Relaxed structures: P42/mmc PtS(110) on I4/mmm Ca4P2O(110)

3 cells of PtS(110) on 2 of Ca4P2O(110), with [001] along [1-10]; the film is strained by +3.6% and +1.8% in the plane and −4.8% along its normal. The learned potential PET-MAD placed the film on the substrate, for up to three pairs of terminations. DFT then relaxed up to 6 Å on each side of the interface, with the rest of the substrate held and the rest of the film rigid, and the same atoms of each slab alone.

The interface (48 Ca, 12 O, 24 P, 54 Pt and 54 S atoms), relaxed in r2SCAN+rVV10:
192
Lattice="6.3398 0 0 0 15.0082 0 0 0 51.84" pbc="T T F"
Ca 1.173 -0.001 6.502
Ca 4.343 7.503 6.502
O 6.203 7.495 7.701
O 3.033 14.999 7.701
P 0.123 2.134 7.956
Ca 3.238 2.547 8.016
Ca 0.074 4.956 8.017
P 3.293 5.366 7.962
P 3.293 9.638 7.956
Ca 0.068 10.051 8.016
Ca 3.244 12.461 8.017
P 0.124 12.87 7.962
Ca 4.891 -0.001 9.127
Ca 1.722 7.503 9.127
Ca 4.874 7.5 9.518
Ca 1.704 15.005 9.518
O 6.329 0.001 10.944
O 3.159 7.505 10.944
P 3.214 2.049 10.985
Ca 6.321 2.568 10.987
Ca 3.15 4.932 10.989
P 0.045 5.453 10.989
P 0.044 9.553 10.985
Ca 3.151 10.072 10.987
Ca 6.32 12.436 10.989
P 3.215 12.957 10.989
Ca 1.585 0 12.527
Ca 4.755 0 12.527
Ca 1.585 7.504 12.527
Ca 4.755 7.504 12.527
O 3.17 0 14.112
P 0 2.041 14.112
Ca 3.17 2.6 14.112
Ca 0 4.904 14.112
P 3.17 5.463 14.112
O 0 7.504 14.112
P 3.17 9.545 14.112
Ca 0 10.104 14.112
Ca 3.17 12.408 14.112
P 0 12.967 14.112
Ca 1.585 0 15.697
Ca 4.755 0 15.697
Ca 1.585 7.504 15.697
Ca 4.755 7.504 15.697
O 0 0 17.282
P 3.17 2.041 17.282
Ca 0 2.6 17.282
Ca 3.17 4.904 17.282
P 0 5.463 17.282
O 3.17 7.504 17.282
P 0 9.545 17.282
Ca 3.17 10.104 17.282
Ca 0 12.408 17.282
P 3.17 12.967 17.282
Ca 1.585 0 18.866
Ca 4.755 0 18.866
Ca 1.585 7.504 18.866
Ca 4.755 7.504 18.866
Ca 0.04 10.102 20.207
Ca 3.096 2.551 20.313
P 3.172 5.471 20.312
P 3.133 9.528 20.32
O 3.152 0.059 20.424
P 0.028 2.087 20.391
Ca 0.002 4.944 20.391
P 0.027 12.966 20.381
O 6.316 7.665 20.532
Ca 3.19 12.377 20.474
Ca 4.824 0.117 21.918
Ca 4.624 7.72 22.113
Ca 1.713 0.006 22.218
Ca 1.586 7.602 22.177
Ca 3.495 4.807 23.053
Ca 6.32 12.723 23.335
P 3.376 12.845 23.319
P 3.248 2.065 23.372
P 0.007 5.489 23.437
O 6.226 0.062 23.623
O 3.104 6.912 23.613
Ca 0.164 2.453 23.656
P 0.128 9.561 24.093
Pt 5.871 7.416 24.684
Ca 4.35 0.053 25.115
Ca 3.563 10.524 25.178
Ca 2.04 6.246 25.463
Pt 0.465 11.197 25.558
Pt 1.088 1.563 26.408
S 2.062 13.069 26.436
S 5.601 2.97 26.483
S 2.338 3.442 26.471
S 5.437 12.937 26.527
S 5.2 8.489 26.632
S 2.252 8.543 26.728
Pt 3.829 2.042 27.66
Pt 0.652 4.44 27.729
Pt 3.69 12.025 27.749
Pt 3.751 7.154 27.813
Pt 0.541 14.274 27.755
Pt 0.527 9.481 27.87
S 5.292 0.672 28.894
S 2.126 0.754 28.88
S 5.31 5.707 28.863
S 2.138 5.803 28.915
S 2.101 10.796 28.986
S 5.25 10.77 28.983
Pt 0.517 1.977 30.075
Pt 3.699 4.509 30.071
Pt 0.514 6.992 30.078
Pt 3.676 9.546 30.148
Pt 0.505 12.034 30.108
Pt 3.685 14.517 30.087
S 2.093 3.254 31.263
S 5.263 3.253 31.262
S 2.093 8.257 31.263
S 5.263 8.255 31.262
S 2.093 13.259 31.263
S 5.263 13.258 31.262
Pt 3.68 2.002 32.433
Pt 0.509 4.506 32.43
Pt 3.68 7.005 32.433
Pt 0.509 9.509 32.43
Pt 3.68 12.008 32.433
Pt 0.509 14.511 32.43
S 2.093 0.753 33.602
S 5.263 0.751 33.602
S 2.093 5.755 33.602
S 5.263 5.754 33.602
S 2.093 10.758 33.602
S 5.263 10.757 33.602
Pt 0.509 2.005 34.77
Pt 3.68 4.504 34.773
Pt 0.509 7.007 34.77
Pt 3.68 9.507 34.773
Pt 0.509 12.01 34.77
Pt 3.68 14.509 34.773
S 2.093 3.254 35.942
S 5.263 3.253 35.942
S 2.093 8.257 35.942
S 5.263 8.255 35.942
S 2.093 13.259 35.942
S 5.263 13.258 35.942
Pt 3.68 2.002 37.113
Pt 0.509 4.506 37.11
Pt 3.68 7.005 37.113
Pt 0.509 9.509 37.11
Pt 3.68 12.008 37.113
Pt 0.509 14.511 37.11
S 2.093 0.753 38.282
S 5.263 0.751 38.282
S 2.093 5.755 38.282
S 5.263 5.754 38.282
S 2.093 10.758 38.282
S 5.263 10.757 38.282
Pt 0.509 2.005 39.449
Pt 0.509 7.007 39.449
Pt 0.509 12.01 39.449
Pt 3.68 4.504 39.452
Pt 3.68 9.507 39.452
Pt 3.68 14.509 39.452
S 2.093 3.254 40.622
S 5.263 3.253 40.621
S 2.093 8.257 40.622
S 5.263 8.255 40.621
S 2.093 13.259 40.622
S 5.263 13.258 40.621
Pt 3.683 2.019 41.804
Pt 0.516 4.518 41.764
Pt 3.683 7.022 41.804
Pt 0.516 9.521 41.764
Pt 3.683 12.024 41.804
Pt 0.516 14.524 41.764
S 5.312 0.795 42.936
S 5.312 5.798 42.936
S 5.312 10.801 42.936
S 2.092 0.724 42.952
S 2.092 5.727 42.952
S 2.092 10.729 42.952
Pt 3.729 4.414 44.063
Pt 3.729 9.417 44.063
Pt 3.729 14.42 44.063
Pt 0.6 2.077 44.186
Pt 0.6 7.079 44.186
Pt 0.6 12.082 44.186
Pt 4.042 1.641 45.402
S 2.313 3.065 45.389
S 5.415 3.388 45.379
Pt 4.042 6.644 45.402
S 2.313 8.067 45.389
S 5.415 8.39 45.379
Pt 4.042 11.647 45.402
S 2.313 13.07 45.389
S 5.415 13.393 45.379

The strained slab of P42/mmc PtS(110) alone (54 Pt and 54 S atoms), relaxed in r2SCAN+rVV10:
108
Lattice="6.3398 0 0 0 15.0082 0 0 0 32" pbc="T T F"
S 5.486 3.045 6.544
S 2.251 3.484 6.513
S 5.576 8.018 6.502
S 2.344 8.518 6.533
S 1.683 13.018 6.53
S 4.929 13.484 6.509
Pt 1.048 6.718 6.739
Pt 0.927 1.709 6.823
Pt 6.229 11.693 6.862
Pt 3.821 7.155 7.737
Pt 3.734 2.175 7.752
Pt 0.519 4.428 7.845
Pt 3.451 12.189 7.753
Pt 0.277 14.422 7.834
Pt 0.617 9.406 7.856
S 2.021 0.747 8.944
S 5.149 0.774 9.009
S 5.227 5.704 8.965
S 2.111 5.832 8.982
S 5.207 10.749 8.951
S 2.075 10.774 9.022
Pt 3.636 4.513 10.136
Pt 3.63 9.514 10.138
Pt 3.602 14.512 10.13
Pt 0.438 1.993 10.165
Pt 0.462 7.004 10.155
Pt 0.452 11.995 10.173
S 2.033 3.254 11.325
S 5.203 3.253 11.325
S 2.033 8.257 11.325
S 5.203 8.256 11.325
S 2.033 13.26 11.325
S 5.203 13.258 11.325
Pt 3.62 2.003 12.495
Pt 0.449 4.506 12.492
Pt 3.62 7.006 12.495
Pt 0.449 9.509 12.492
Pt 3.62 12.008 12.495
Pt 0.449 14.512 12.492
S 2.033 0.753 13.665
S 5.203 0.752 13.664
S 2.033 5.756 13.665
S 5.203 5.754 13.664
S 2.033 10.758 13.665
S 5.203 10.757 13.664
Pt 0.449 2.005 14.832
Pt 3.62 4.504 14.835
Pt 0.449 7.008 14.832
Pt 3.62 9.507 14.835
Pt 0.449 12.01 14.832
Pt 3.62 14.51 14.835
S 2.033 3.254 16.005
S 5.203 3.253 16.004
S 2.033 8.257 16.005
S 5.203 8.256 16.004
S 2.033 13.26 16.005
S 5.203 13.258 16.004
Pt 3.62 2.003 17.175
Pt 0.449 4.506 17.172
Pt 3.62 7.006 17.175
Pt 0.449 9.509 17.172
Pt 3.62 12.008 17.175
Pt 0.449 14.512 17.172
S 2.033 0.753 18.344
S 5.203 0.752 18.344
S 2.033 5.756 18.344
S 5.203 5.754 18.344
S 2.033 10.758 18.344
S 5.203 10.757 18.344
Pt 0.449 2.005 19.512
Pt 3.62 4.504 19.515
Pt 0.449 7.008 19.512
Pt 3.62 9.507 19.515
Pt 0.449 12.01 19.512
Pt 3.62 14.51 19.515
S 2.033 3.254 20.684
S 5.203 3.253 20.683
S 2.033 8.257 20.684
S 5.203 8.256 20.683
S 2.033 13.26 20.684
S 5.203 13.258 20.683
Pt 0.456 4.518 21.827
Pt 0.456 9.521 21.827
Pt 0.456 14.524 21.827
Pt 3.623 2.019 21.866
Pt 3.623 7.022 21.866
Pt 3.623 12.025 21.866
S 2.032 0.724 23.014
S 5.252 0.796 22.998
S 2.032 5.727 23.014
S 5.252 5.798 22.998
S 2.032 10.73 23.014
S 5.252 10.801 22.998
Pt 3.668 4.415 24.125
Pt 3.668 9.417 24.125
Pt 3.668 14.42 24.125
Pt 0.54 2.077 24.248
Pt 0.54 7.08 24.248
Pt 0.54 12.082 24.248
S 5.355 3.388 25.442
S 5.355 8.391 25.442
S 5.355 13.393 25.442
Pt 3.981 1.641 25.464
S 2.253 3.065 25.452
Pt 3.981 6.644 25.464
S 2.253 8.068 25.452
Pt 3.981 11.647 25.464
S 2.253 13.07 25.452
